Relaxed structures from a DFT study of the bcc Mo(110) / 7.1 Cl atoms per nm² / bcc Mo(110) junction

They can include metastable forms and reference structures, such as a clean host or a free molecule. Learned potentials proposed many of the starting structures, and made any amorphous part.

The stack (Cl4Mo76), relaxed in r2SCAN under constraints:
80
Lattice="7.7178 0 0 2.5726 7.2764 0 0 0 36" pbc="T T F"
Mo 3.859 0 6.5
Mo 1.286 0.91 6.5
Mo 6.431 1.819 6.5
Mo 3.859 2.729 6.5
Mo 1.286 3.638 6.5
Mo 6.431 4.548 6.5
Mo 3.859 5.457 6.5
Mo 9.004 6.367 6.5
Mo 0 0 8.728
Mo 5.145 0.91 8.728
Mo 2.573 1.819 8.728
Mo 7.718 2.729 8.728
Mo 5.145 3.638 8.728
Mo 2.573 4.548 8.728
Mo 7.718 5.457 8.728
Mo 5.145 6.367 8.728
Mo 1.292 3.643 10.948
Mo 3.864 0.001 10.956
Mo 1.294 0.913 10.954
Mo 6.439 1.82 10.956
Mo 3.859 2.729 10.957
Mo 6.437 4.553 10.953
Mo 3.862 5.464 10.967
Mo 9.006 6.368 10.955
Mo 7.719 0.009 13.211
Mo 5.133 0.899 13.193
Mo 2.569 1.826 13.178
Mo 7.718 2.73 13.173
Mo 5.145 3.624 13.189
Mo 2.58 4.554 13.187
Mo 7.73 5.447 13.184
Mo 5.132 6.352 13.186
Mo 3.848 0.052 15.326
Mo 1.296 0.964 15.383
Mo 6.441 1.83 15.405
Mo 3.911 2.72 15.374
Mo 1.337 3.609 15.386
Mo 6.485 4.521 15.358
Mo 3.861 5.474 15.354
Mo 9.015 6.409 15.386
Cl 7.057 5.855 17.359
Mo 7.601 0.151 17.729
Mo 5.181 0.959 17.723
Mo 7.552 2.65 17.735
Mo 5.213 3.532 17.709
Cl 1.792 4.03 17.743
Cl 4.156 5.715 17.743
Cl 2.724 1.144 18.212
Mo 1.214 1.017 20.136
Mo 6.391 1.868 20.068
Mo 3.844 2.765 20.08
Mo 8.938 3.748 20.102
Mo 6.437 4.583 20.089
Mo 3.823 5.494 20.122
Mo 8.961 6.467 20.109
Mo 3.861 0.007 20.167
Mo 7.652 0.046 22.296
Mo 5.077 0.947 22.289
Mo 2.517 1.876 22.303
Mo 7.662 2.774 22.309
Mo 5.103 3.683 22.274
Mo 2.53 4.597 22.298
Mo 7.673 5.494 22.316
Mo 5.073 6.401 22.297
Mo 3.806 0.045 24.526
Mo 1.234 0.955 24.526
Mo 6.379 1.865 24.526
Mo 3.806 2.774 24.526
Mo 8.952 3.684 24.526
Mo 6.379 4.593 24.526
Mo 3.806 5.503 24.526
Mo 8.952 6.412 24.526
Mo 7.665 0.045 26.754
Mo 5.093 0.955 26.754
Mo 2.52 1.865 26.754
Mo 7.665 2.774 26.754
Mo 5.093 3.684 26.754
Mo 2.52 4.593 26.754
Mo 7.665 5.503 26.754
Mo 5.093 6.412 26.754

The stack (Cl4Mo84), relaxed in r2SCAN under constraints:
88
Lattice="7.7178 0 0 2.5726 7.2764 0 0 0 36" pbc="T T F"
Mo 3.859 0 6.5
Mo 1.286 0.91 6.5
Mo 6.431 1.819 6.5
Mo 3.859 2.729 6.5
Mo 1.286 3.638 6.5
Mo 6.431 4.548 6.5
Mo 3.859 5.457 6.5
Mo 9.004 6.367 6.5
Mo 0 0 8.728
Mo 5.145 0.91 8.728
Mo 2.573 1.819 8.728
Mo 7.718 2.729 8.728
Mo 5.145 3.638 8.728
Mo 2.573 4.548 8.728
Mo 7.718 5.457 8.728
Mo 5.145 6.367 8.728
Mo 6.438 4.551 10.948
Mo 3.859 0 10.957
Mo 1.289 0.915 10.955
Mo 6.438 1.822 10.953
Mo 3.863 2.735 10.955
Mo 1.289 3.641 10.956
Mo 3.864 5.464 10.954
Mo 9.01 6.367 10.965
Mo 5.13 0.914 13.189
Mo 2.556 1.814 13.197
Mo 7.713 2.744 13.184
Mo 5.144 3.639 13.17
Mo 2.585 4.548 13.209
Mo 7.727 5.462 13.191
Mo 5.155 6.36 13.171
Mo 10.272 7.268 13.188
Mo 1.343 0.87 15.316
Mo 6.414 1.887 15.347
Mo 3.871 0.056 15.377
Mo 3.873 2.737 15.409
Mo 1.324 3.635 15.403
Mo 6.413 4.616 15.385
Mo 3.914 5.449 15.381
Mo 9.025 6.364 15.358
Cl 7.933 2.022 17.265
Mo 5.083 1.025 17.732
Mo 2.659 1.849 17.746
Mo 5.033 3.525 17.743
Cl 6.997 4.911 17.743
Cl 9.387 6.603 17.744
Mo 2.693 4.404 17.751
Cl 4.587 6.759 18.223
Mo 6.473 1.827 20.106
Mo 3.904 2.691 20.077
Mo 1.373 3.585 20.114
Mo 6.52 4.461 20.102
Mo 3.946 5.373 20.141
Mo 9.038 6.34 20.13
Mo 6.473 7.265 20.08
Mo 1.299 0.928 20.173
Mo 5.18 0.873 22.28
Mo 2.595 1.757 22.29
Mo 7.745 2.692 22.316
Mo 5.176 3.59 22.317
Mo 2.604 4.485 22.298
Mo 7.755 5.419 22.298
Mo 5.189 6.309 22.305
Mo 2.589 7.215 22.301
Mo 1.323 0.863 24.533
Mo 6.469 1.774 24.534
Mo 3.897 2.683 24.534
Mo 1.317 3.59 24.531
Mo 6.468 4.505 24.541
Mo 3.895 5.415 24.537
Mo 9.037 6.324 24.523
Mo 6.465 7.23 24.533
Mo 5.177 0.861 26.761
Mo 2.604 1.77 26.761
Mo 7.749 2.68 26.761
Mo 5.177 3.589 26.761
Mo 2.604 4.499 26.761
Mo 7.749 5.409 26.761
Mo 5.177 6.318 26.761
Mo 2.604 7.228 26.761
Mo 1.318 0.861 28.989
Mo 6.463 1.77 28.989
Mo 3.89 2.68 28.989
Mo 1.318 3.589 28.989
Mo 6.463 4.499 28.989
Mo 3.89 5.409 28.989
Mo 9.036 6.318 28.989
Mo 6.463 7.228 28.989

The stack (Cl4Mo76), relaxed in r2SCAN under constraints:
80
Lattice="7.7178 0 0 2.5726 7.2764 0 0 0 36" pbc="T T F"
Mo 3.859 0 6.5
Mo 1.286 0.91 6.5
Mo 6.431 1.819 6.5
Mo 3.859 2.729 6.5
Mo 1.286 3.638 6.5
Mo 6.431 4.548 6.5
Mo 3.859 5.457 6.5
Mo 9.004 6.367 6.5
Mo 0 0 8.728
Mo 5.145 0.91 8.728
Mo 2.573 1.819 8.728
Mo 7.718 2.729 8.728
Mo 5.145 3.638 8.728
Mo 2.573 4.548 8.728
Mo 7.718 5.457 8.728
Mo 5.145 6.367 8.728
Mo 1.286 0.9 10.949
Mo 6.43 4.551 10.948
Mo 6.409 1.81 10.956
Mo 3.848 2.722 10.964
Mo 8.992 3.635 10.956
Mo 3.861 5.45 10.951
Mo 9.017 6.372 10.963
Mo 6.441 7.269 10.967
Mo 5.152 0.899 13.144
Mo 2.555 1.851 13.119
Mo 2.597 7.263 13.141
Mo 7.697 2.719 13.15
Mo 5.172 3.671 13.167
Mo 2.562 4.548 13.16
Mo 7.74 5.429 13.161
Mo 5.158 6.366 13.188
Mo 3.837 2.883 15.281
Mo 8.886 3.598 15.404
Mo 6.409 4.516 15.476
Mo 3.672 5.329 15.474
Mo 8.97 6.139 15.48
Cl 5.466 1.101 15.586
Cl 5.588 6.783 15.57
Cl 0.658 1.186 16.017
Cl 3.239 1.892 17.489
Mo 5.22 3.492 17.802
Mo 2.528 4.329 17.809
Mo 7.635 2.589 17.876
Mo 7.763 5.189 17.872
Mo 5.212 6.018 17.924
Mo 2.597 6.988 17.904
Mo 5.232 0.527 18.034
Mo 1.284 0.625 20.091
Mo 6.42 1.536 20.078
Mo 3.833 2.45 20.108
Mo 1.251 3.353 20.072
Mo 6.417 4.268 20.12
Mo 3.846 5.166 20.075
Mo 9.023 6.061 20.125
Mo 6.421 6.973 20.12
Mo 5.144 0.623 22.327
Mo 2.567 1.54 22.309
Mo 7.708 2.45 22.325
Mo 5.122 3.347 22.301
Mo 2.565 4.265 22.332
Mo 7.712 5.17 22.319
Mo 5.133 6.081 22.334
Mo 2.573 7.002 22.301
Mo 1.276 0.625 24.547
Mo 6.421 1.535 24.547
Mo 3.849 2.444 24.547
Mo 1.276 3.354 24.547
Mo 6.421 4.263 24.547
Mo 3.849 5.173 24.547
Mo 8.994 6.082 24.547
Mo 6.421 6.992 24.547
Mo 5.135 0.625 26.775
Mo 2.562 1.535 26.775
Mo 7.707 2.444 26.775
Mo 5.135 3.354 26.775
Mo 2.562 4.263 26.775
Mo 7.707 5.173 26.775
Mo 5.135 6.082 26.775
Mo 2.562 6.992 26.775

The stack (Cl4Mo76), relaxed in r2SCAN under constraints:
80
Lattice="7.7178 0 0 2.5726 7.2764 0 0 0 36" pbc="T T F"
Mo 3.859 0 6.5
Mo 1.286 0.91 6.5
Mo 6.431 1.819 6.5
Mo 3.859 2.729 6.5
Mo 1.286 3.638 6.5
Mo 6.431 4.548 6.5
Mo 3.859 5.457 6.5
Mo 9.004 6.367 6.5
Mo 0 0 8.728
Mo 5.145 0.91 8.728
Mo 2.573 1.819 8.728
Mo 7.718 2.729 8.728
Mo 5.145 3.638 8.728
Mo 2.573 4.548 8.728
Mo 7.718 5.457 8.728
Mo 5.145 6.367 8.728
Mo 3.858 5.459 10.944
Mo 9.011 6.367 10.95
Mo 1.293 0.918 10.963
Mo 6.425 1.798 10.96
Mo 3.847 2.723 10.957
Mo 8.978 3.636 10.951
Mo 6.429 4.534 10.972
Mo 6.436 7.266 10.953
Mo 5.169 0.874 13.107
Mo 2.613 1.886 13.074
Mo 2.561 4.563 13.115
Mo 5.166 6.338 13.139
Mo 7.667 2.751 13.206
Mo 5.191 3.668 13.174
Mo 7.753 5.459 13.188
Mo 2.625 7.261 13.183
Cl 5.245 1.057 15.5
Cl 8.09 1.23 15.477
Cl 3.125 2.548 15.502
Mo 8.875 3.762 15.517
Mo 6.422 4.658 15.507
Mo 3.72 4.951 15.498
Mo 9.013 6.304 15.503
Cl 5.307 6.769 15.5
Mo 7.669 2.762 17.801
Mo 5.186 3.679 17.826
Mo 7.745 5.475 17.816
Mo 2.622 7.274 17.818
Mo 5.167 0.889 17.9
Mo 2.61 1.895 17.931
Mo 2.558 4.573 17.887
Mo 5.16 6.355 17.866
Mo 3.863 0 20.046
Mo 1.288 0.929 20.034
Mo 6.425 1.811 20.037
Mo 3.842 2.737 20.041
Mo 8.978 3.652 20.049
Mo 6.428 4.546 20.024
Mo 9.01 6.378 20.048
Mo 3.856 5.47 20.054
Mo 7.718 0.013 22.274
Mo 5.147 0.926 22.27
Mo 2.574 1.829 22.271
Mo 7.717 2.743 22.267
Mo 5.149 3.65 22.273
Mo 2.573 4.557 22.279
Mo 7.715 5.475 22.28
Mo 5.144 6.379 22.27
Mo 3.855 0.01 24.502
Mo 1.283 0.919 24.502
Mo 6.428 1.829 24.502
Mo 3.855 2.738 24.502
Mo 9 3.648 24.502
Mo 6.428 4.557 24.502
Mo 3.855 5.467 24.502
Mo 9 6.376 24.502
Mo 7.714 0.01 26.73
Mo 5.141 0.919 26.73
Mo 2.569 1.829 26.73
Mo 7.714 2.738 26.73
Mo 5.141 3.648 26.73
Mo 2.569 4.557 26.73
Mo 7.714 5.467 26.73
Mo 5.141 6.376 26.73

The stack (Cl4Mo77), relaxed in r2SCAN under constraints:
81
Lattice="7.7178 0 0 2.5726 7.2764 0 0 0 36" pbc="T T F"
Mo 3.859 0 6.5
Mo 1.286 0.91 6.5
Mo 6.431 1.819 6.5
Mo 3.859 2.729 6.5
Mo 1.286 3.638 6.5
Mo 6.431 4.548 6.5
Mo 3.859 5.457 6.5
Mo 9.004 6.367 6.5
Mo 0 0 8.728
Mo 5.145 0.91 8.728
Mo 2.573 1.819 8.728
Mo 7.718 2.729 8.728
Mo 5.145 3.638 8.728
Mo 2.573 4.548 8.728
Mo 7.718 5.457 8.728
Mo 5.145 6.367 8.728
Mo 3.857 0.003 10.961
Mo 1.292 0.905 10.958
Mo 6.433 1.816 10.953
Mo 3.861 2.732 10.959
Mo 9.001 3.635 10.959
Mo 6.43 4.551 10.953
Mo 3.853 5.462 10.958
Mo 9.006 6.364 10.961
Mo 7.718 0.015 13.192
Mo 5.138 0.902 13.183
Mo 2.557 1.815 13.202
Mo 7.719 2.739 13.172
Mo 5.144 3.628 13.172
Mo 2.588 4.552 13.201
Mo 7.725 5.466 13.183
Mo 5.145 6.353 13.192
Mo 1.263 0.94 15.342
Mo 3.882 5.427 15.342
Mo 6.398 1.854 15.39
Mo 3.865 2.705 15.407
Mo 8.997 3.663 15.407
Mo 6.463 4.513 15.389
Mo 9.003 6.38 15.373
Mo 6.433 7.263 15.375
Cl 1.517 1.01 17.792
Mo 5.058 1.308 17.795
Mo 7.603 2.671 17.787
Mo 2.571 3.186 17.793
Mo 5.257 3.701 17.787
Mo 7.802 5.064 17.789
Cl 3.625 5.361 17.791
Cl 6.141 6.727 17.794
Cl 9.291 6.921 17.793
Mo 1.258 0.952 20.237
Mo 6.396 1.863 20.199
Mo 3.863 2.705 20.182
Mo 8.995 3.67 20.181
Mo 6.462 4.512 20.199
Mo 3.882 5.423 20.237
Mo 9.001 6.387 20.215
Mo 6.429 7.266 20.216
Mo 7.716 0.015 22.397
Mo 5.134 0.903 22.407
Mo 2.554 1.818 22.39
Mo 7.718 2.741 22.42
Mo 5.14 3.635 22.42
Mo 2.586 4.557 22.39
Mo 7.724 5.472 22.407
Mo 5.141 6.36 22.397
Mo 3.856 0.004 24.63
Mo 1.284 0.914 24.63
Mo 6.429 1.824 24.63
Mo 3.856 2.733 24.63
Mo 9.001 3.643 24.63
Mo 6.429 4.552 24.63
Mo 3.856 5.462 24.63
Mo 9.001 6.371 24.63
Mo 7.715 0.004 26.858
Mo 5.143 0.914 26.858
Mo 2.57 1.824 26.858
Mo 7.715 2.733 26.858
Mo 5.143 3.643 26.858
Mo 2.57 4.552 26.858
Mo 7.715 5.462 26.858
Mo 5.143 6.371 26.858

The stack (Cl4Mo85), relaxed in r2SCAN under constraints:
89
Lattice="7.7178 0 0 2.5726 7.2764 0 0 0 36" pbc="T T F"
Mo 3.859 0 6.5
Mo 1.286 0.91 6.5
Mo 6.431 1.819 6.5
Mo 3.859 2.729 6.5
Mo 1.286 3.638 6.5
Mo 6.431 4.548 6.5
Mo 3.859 5.457 6.5
Mo 9.004 6.367 6.5
Mo 0 0 8.728
Mo 5.145 0.91 8.728
Mo 2.573 1.819 8.728
Mo 7.718 2.729 8.728
Mo 5.145 3.638 8.728
Mo 2.573 4.548 8.728
Mo 7.718 5.457 8.728
Mo 5.145 6.367 8.728
Mo 1.289 0.911 10.96
Mo 6.435 1.817 10.961
Mo 3.861 2.725 10.953
Mo 9.002 3.642 10.953
Mo 6.428 4.549 10.961
Mo 3.856 5.455 10.96
Mo 9.001 6.373 10.958
Mo 6.435 7.27 10.958
Mo 5.133 0.915 13.195
Mo 2.562 1.821 13.169
Mo 7.709 2.725 13.184
Mo 5.154 3.642 13.184
Mo 2.583 4.546 13.169
Mo 7.73 5.452 13.195
Mo 5.154 6.381 13.2
Mo 10.281 7.262 13.2
Mo 3.837 0.035 15.344
Mo 9.025 6.331 15.344
Mo 1.268 0.922 15.406
Mo 6.42 1.824 15.371
Mo 3.835 2.772 15.392
Mo 1.309 3.594 15.392
Mo 6.443 4.542 15.371
Mo 3.877 5.445 15.406
Cl 5.816 1.736 17.792
Mo 2.672 1.902 17.793
Mo 8.068 2.512 17.792
Mo 4.794 3.854 17.794
Mo 2.472 4.464 17.793
Cl 7.046 4.63 17.794
Cl 9.174 6.557 17.793
Mo 3.859 6.821 17.793
Cl 6.261 7.086 17.793
Mo 3.835 0.036 20.242
Mo 1.266 0.923 20.18
Mo 6.417 1.825 20.215
Mo 3.833 2.773 20.194
Mo 1.307 3.595 20.194
Mo 6.44 4.544 20.216
Mo 3.875 5.445 20.18
Mo 9.023 6.332 20.243
Mo 5.13 0.916 22.391
Mo 2.559 1.821 22.416
Mo 7.706 2.725 22.402
Mo 5.151 3.643 22.402
Mo 2.581 4.546 22.417
Mo 7.727 5.453 22.391
Mo 5.151 6.382 22.386
Mo 10.278 7.262 22.385
Mo 1.286 0.912 24.625
Mo 6.432 1.818 24.624
Mo 3.858 2.725 24.632
Mo 8.999 3.643 24.632
Mo 6.425 4.55 24.624
Mo 3.854 5.456 24.625
Mo 8.998 6.374 24.627
Mo 6.432 7.271 24.627
Mo 7.715 0.001 26.857
Mo 5.142 0.91 26.857
Mo 2.57 1.82 26.857
Mo 7.715 2.729 26.857
Mo 5.142 3.639 26.857
Mo 2.57 4.548 26.857
Mo 7.715 5.458 26.857
Mo 5.142 6.368 26.857
Mo 3.856 0.001 29.084
Mo 1.284 0.91 29.084
Mo 6.429 1.82 29.084
Mo 3.856 2.729 29.084
Mo 9.001 3.639 29.084
Mo 6.429 4.548 29.084
Mo 3.856 5.458 29.084
Mo 9.001 6.368 29.084

The stack (Cl4Mo75), relaxed in r2SCAN under constraints:
79
Lattice="7.7178 0 0 2.5726 7.2764 0 0 0 36" pbc="T T F"
Mo 3.859 0 6.5
Mo 1.286 0.91 6.5
Mo 6.431 1.819 6.5
Mo 3.859 2.729 6.5
Mo 1.286 3.638 6.5
Mo 6.431 4.548 6.5
Mo 3.859 5.457 6.5
Mo 9.004 6.367 6.5
Mo 0 0 8.728
Mo 5.145 0.91 8.728
Mo 2.573 1.819 8.728
Mo 7.718 2.729 8.728
Mo 5.145 3.638 8.728
Mo 2.573 4.548 8.728
Mo 7.718 5.457 8.728
Mo 5.145 6.367 8.728
Mo 3.859 0 10.944
Mo 6.421 1.827 10.948
Mo 3.869 5.449 10.948
Mo 1.274 0.908 10.958
Mo 3.844 2.735 10.97
Mo 1.286 3.638 10.981
Mo 6.446 4.542 10.97
Mo 9.016 6.369 10.958
Mo 0 0 13.059
Mo 5.106 0.922 13.093
Mo 2.576 1.866 13.146
Mo 7.715 5.411 13.146
Mo 5.184 6.354 13.092
Mo 7.685 2.753 13.196
Mo 5.145 3.639 13.22
Mo 2.605 4.523 13.196
Cl 5.187 0.643 15.446
Cl 8.123 1.404 15.44
Mo 4.024 2.707 15.449
Mo 6.267 4.571 15.45
Cl 2.17 5.872 15.435
Cl 5.106 6.636 15.445
Mo 9.002 3.64 15.45
Mo 2.578 1.864 17.745
Mo 7.688 2.76 17.694
Mo 5.145 3.64 17.672
Mo 2.601 4.522 17.693
Mo 7.712 5.418 17.745
Mo 0 0.003 17.836
Mo 5.111 0.921 17.806
Mo 5.178 6.359 17.806
Mo 3.858 0.002 19.941
Mo 1.271 0.911 19.927
Mo 6.418 1.832 19.941
Mo 3.842 2.739 19.916
Mo 9.003 3.641 19.904
Mo 6.446 4.543 19.917
Mo 3.871 5.449 19.94
Mo 9.018 6.37 19.927
Mo 7.717 0.003 22.16
Mo 5.146 0.916 22.159
Mo 2.573 1.823 22.155
Mo 7.719 2.732 22.16
Mo 5.144 3.641 22.178
Mo 2.57 4.55 22.16
Mo 7.716 5.459 22.155
Mo 5.143 6.366 22.159
Mo 3.858 0.003 24.389
Mo 1.285 0.912 24.389
Mo 6.431 1.822 24.389
Mo 3.858 2.731 24.389
Mo 9.003 3.641 24.389
Mo 6.431 4.551 24.389
Mo 3.858 5.46 24.389
Mo 9.003 6.37 24.389
Mo 7.717 0.003 26.617
Mo 5.144 0.912 26.617
Mo 2.572 1.822 26.617
Mo 7.717 2.731 26.617
Mo 5.144 3.641 26.617
Mo 2.572 4.551 26.617
Mo 7.717 5.46 26.617
Mo 5.144 6.37 26.617

The stack (Cl4Mo83), relaxed in r2SCAN under constraints:
87
Lattice="7.7178 0 0 2.5726 7.2764 0 0 0 36" pbc="T T F"
Mo 3.859 0 6.5
Mo 1.286 0.91 6.5
Mo 6.431 1.819 6.5
Mo 3.859 2.729 6.5
Mo 1.286 3.638 6.5
Mo 6.431 4.548 6.5
Mo 3.859 5.457 6.5
Mo 9.004 6.367 6.5
Mo 0 0 8.728
Mo 5.145 0.91 8.728
Mo 2.573 1.819 8.728
Mo 7.718 2.729 8.728
Mo 5.145 3.638 8.728
Mo 2.573 4.548 8.728
Mo 7.718 5.457 8.728
Mo 5.145 6.367 8.728
Mo 3.859 0 10.94
Mo 1.29 0.91 10.958
Mo 6.43 1.819 10.963
Mo 3.86 2.73 10.957
Mo 1.286 3.638 10.959
Mo 6.43 4.546 10.957
Mo 3.861 5.457 10.963
Mo 9 6.367 10.958
Mo 0 0 13.178
Mo 5.142 0.929 13.2
Mo 2.58 1.803 13.18
Mo 7.722 2.743 13.19
Mo 5.145 3.638 13.21
Mo 2.568 4.534 13.19
Mo 7.71 5.474 13.18
Mo 5.149 6.348 13.2
Mo 1.284 0.872 15.312
Mo 1.287 3.639 15.286
Mo 9.005 6.405 15.313
Mo 3.858 0 15.447
Mo 6.389 1.83 15.372
Mo 3.873 2.691 15.426
Mo 6.417 4.585 15.427
Mo 3.901 5.447 15.372
Mo 5.106 0.748 17.673
Cl 1.045 1.036 17.672
Cl 2.741 3.552 17.671
Mo 5.142 3.638 17.673
Cl 7.544 3.726 17.675
Cl 9.24 6.242 17.673
Mo 5.177 6.529 17.673
Mo 3.853 0 19.898
Mo 3.867 2.691 19.918
Mo 6.41 4.585 19.919
Mo 1.278 0.872 20.033
Mo 6.382 1.83 19.974
Mo 3.894 5.446 19.973
Mo 8.999 6.405 20.033
Mo 8.996 3.638 20.059
Mo 5.135 0.929 22.145
Mo 5.138 3.638 22.135
Mo 5.142 6.348 22.145
Mo 7.711 0 22.167
Mo 2.573 1.803 22.165
Mo 7.716 2.743 22.155
Mo 2.561 4.534 22.155
Mo 7.703 5.474 22.165
Mo 3.852 0 24.404
Mo 1.283 0.91 24.386
Mo 6.423 1.819 24.382
Mo 3.853 2.73 24.388
Mo 8.997 3.639 24.385
Mo 6.423 4.547 24.388
Mo 3.854 5.458 24.381
Mo 8.993 6.367 24.386
Mo 7.711 0.001 26.616
Mo 5.138 0.91 26.616
Mo 2.566 1.82 26.616
Mo 7.711 2.729 26.616
Mo 5.138 3.639 26.616
Mo 2.566 4.548 26.616
Mo 7.711 5.458 26.616
Mo 5.138 6.368 26.616
Mo 3.852 0.001 28.844
Mo 1.279 0.91 28.844
Mo 6.424 1.82 28.844
Mo 3.852 2.729 28.844
Mo 8.997 3.639 28.844
Mo 6.424 4.548 28.844
Mo 3.852 5.458 28.844
Mo 8.997 6.368 28.844

The stack (Cl4Mo84), relaxed in r2SCAN under constraints:
88
Lattice="7.7178 0 0 2.5726 7.2764 0 0 0 36" pbc="T T F"
Mo 3.859 0 6.5
Mo 1.286 0.91 6.5
Mo 6.431 1.819 6.5
Mo 3.859 2.729 6.5
Mo 1.286 3.638 6.5
Mo 6.431 4.548 6.5
Mo 3.859 5.457 6.5
Mo 9.004 6.367 6.5
Mo 0 0 8.728
Mo 5.145 0.91 8.728
Mo 2.573 1.819 8.728
Mo 7.718 2.729 8.728
Mo 5.145 3.638 8.728
Mo 2.573 4.548 8.728
Mo 7.718 5.457 8.728
Mo 5.145 6.367 8.728
Mo 3.862 0.004 10.947
Mo 1.294 0.909 10.963
Mo 6.431 1.82 10.957
Mo 3.863 2.736 10.96
Mo 1.29 3.64 10.958
Mo 6.435 4.55 10.953
Mo 3.862 5.462 10.961
Mo 9.008 6.372 10.952
Mo 7.714 0.009 13.198
Mo 5.144 0.909 13.183
Mo 2.568 1.794 13.177
Mo 7.733 2.744 13.186
Mo 5.14 3.626 13.197
Mo 2.571 4.552 13.184
Mo 7.706 5.469 13.178
Mo 5.151 6.351 13.202
Mo 1.335 0.847 15.337
Mo 1.341 3.656 15.274
Mo 3.895 0.024 15.422
Mo 6.402 1.843 15.381
Mo 3.864 2.726 15.401
Mo 6.41 4.595 15.401
Mo 3.907 5.442 15.375
Mo 9.003 6.397 15.404
Cl 7.411 3.119 17.259
Cl 1.589 1.256 17.743
Mo 5.19 6.412 17.722
Mo 5.04 0.893 17.782
Mo 5.092 3.6 17.762
Mo 7.455 5.479 17.825
Cl 9.539 6.748 17.761
Cl 2.73 3.963 18.197
Mo 3.783 0.042 20.068
Mo 1.21 0.914 20.141
Mo 6.332 1.896 20.11
Mo 3.812 2.696 20.074
Mo 6.339 4.581 20.103
Mo 3.799 5.48 20.067
Mo 8.89 6.46 20.122
Mo 8.891 3.737 20.192
Mo 7.629 0.031 22.293
Mo 5.06 0.953 22.289
Mo 2.469 1.827 22.295
Mo 7.623 2.769 22.307
Mo 5.025 3.67 22.29
Mo 2.462 4.573 22.287
Mo 7.611 5.505 22.329
Mo 5.059 6.389 22.299
Mo 3.76 0.037 24.541
Mo 1.196 0.941 24.53
Mo 6.335 1.85 24.527
Mo 3.766 2.765 24.521
Mo 8.908 3.668 24.528
Mo 6.336 4.579 24.539
Mo 3.765 5.493 24.531
Mo 8.91 6.402 24.528
Mo 7.621 0.031 26.759
Mo 5.049 0.94 26.759
Mo 2.476 1.85 26.759
Mo 7.621 2.759 26.759
Mo 5.049 3.669 26.759
Mo 2.476 4.578 26.759
Mo 7.621 5.488 26.759
Mo 5.049 6.397 26.759
Mo 3.762 0.031 28.987
Mo 1.19 0.94 28.987
Mo 6.335 1.85 28.987
Mo 3.762 2.759 28.987
Mo 8.908 3.669 28.987
Mo 6.335 4.578 28.987
Mo 3.762 5.488 28.987
Mo 8.908 6.397 28.987

The stack (Cl4Mo77), relaxed in r2SCAN under constraints:
81
Lattice="7.7178 0 0 2.5726 7.2764 0 0 0 36" pbc="T T F"
Mo 3.859 0 6.5
Mo 1.286 0.91 6.5
Mo 6.431 1.819 6.5
Mo 3.859 2.729 6.5
Mo 1.286 3.638 6.5
Mo 6.431 4.548 6.5
Mo 3.859 5.457 6.5
Mo 9.004 6.367 6.5
Mo 0 0 8.728
Mo 5.145 0.91 8.728
Mo 2.573 1.819 8.728
Mo 7.718 2.729 8.728
Mo 5.145 3.638 8.728
Mo 2.573 4.548 8.728
Mo 7.718 5.457 8.728
Mo 5.145 6.367 8.728
Mo 1.287 0.915 10.943
Mo 6.434 1.823 10.946
Mo 3.868 5.426 10.935
Mo 6.432 7.268 10.938
Mo 3.843 2.719 10.976
Mo 8.992 3.654 10.967
Mo 6.422 4.555 10.967
Mo 9.002 6.376 10.972
Mo 2.626 1.777 13.124
Mo 2.662 7.168 13.072
Mo 5.141 0.872 13.188
Mo 7.687 2.847 13.165
Mo 5.125 3.715 13.176
Mo 2.517 4.607 13.202
Mo 7.701 5.469 13.229
Mo 5.142 6.374 13.175
Cl 6.979 1.254 14.745
Cl 3.353 3.112 15.067
Mo 6.315 7.195 15.448
Mo 6.398 4.734 15.545
Mo 3.756 5.565 15.596
Mo 8.827 6.392 15.656
Mo 8.914 3.928 15.757
Cl 1.583 0.742 16.134
Cl 5.675 2.597 16.455
Mo 7.532 0.128 18.015
Mo 4.973 1.005 18.039
Mo 7.523 2.977 18.006
Mo 2.374 4.752 18.026
Mo 7.529 5.655 17.972
Mo 4.997 6.516 17.996
Mo 2.314 2.071 18.082
Mo 4.854 3.959 18.132
Mo 3.669 0.193 20.231
Mo 1.099 1.131 20.216
Mo 6.225 2.022 20.246
Mo 6.23 4.747 20.226
Mo 8.813 6.57 20.232
Mo 3.653 2.935 20.256
Mo 8.795 3.858 20.261
Mo 3.643 5.7 20.264
Mo 7.51 0.213 22.479
Mo 4.947 1.117 22.468
Mo 2.366 2.027 22.476
Mo 7.517 2.938 22.468
Mo 4.939 3.849 22.473
Mo 2.371 4.759 22.473
Mo 7.511 5.672 22.484
Mo 4.942 6.579 22.465
Mo 3.657 0.213 24.701
Mo 1.084 1.122 24.701
Mo 6.229 2.032 24.701
Mo 3.657 2.941 24.701
Mo 8.802 3.851 24.701
Mo 6.229 4.76 24.701
Mo 3.657 5.67 24.701
Mo 8.802 6.579 24.701
Mo 7.515 0.213 26.929
Mo 4.943 1.122 26.929
Mo 2.37 2.032 26.929
Mo 7.515 2.941 26.929
Mo 4.943 3.851 26.929
Mo 2.37 4.76 26.929
Mo 7.515 5.67 26.929
Mo 4.943 6.579 26.929
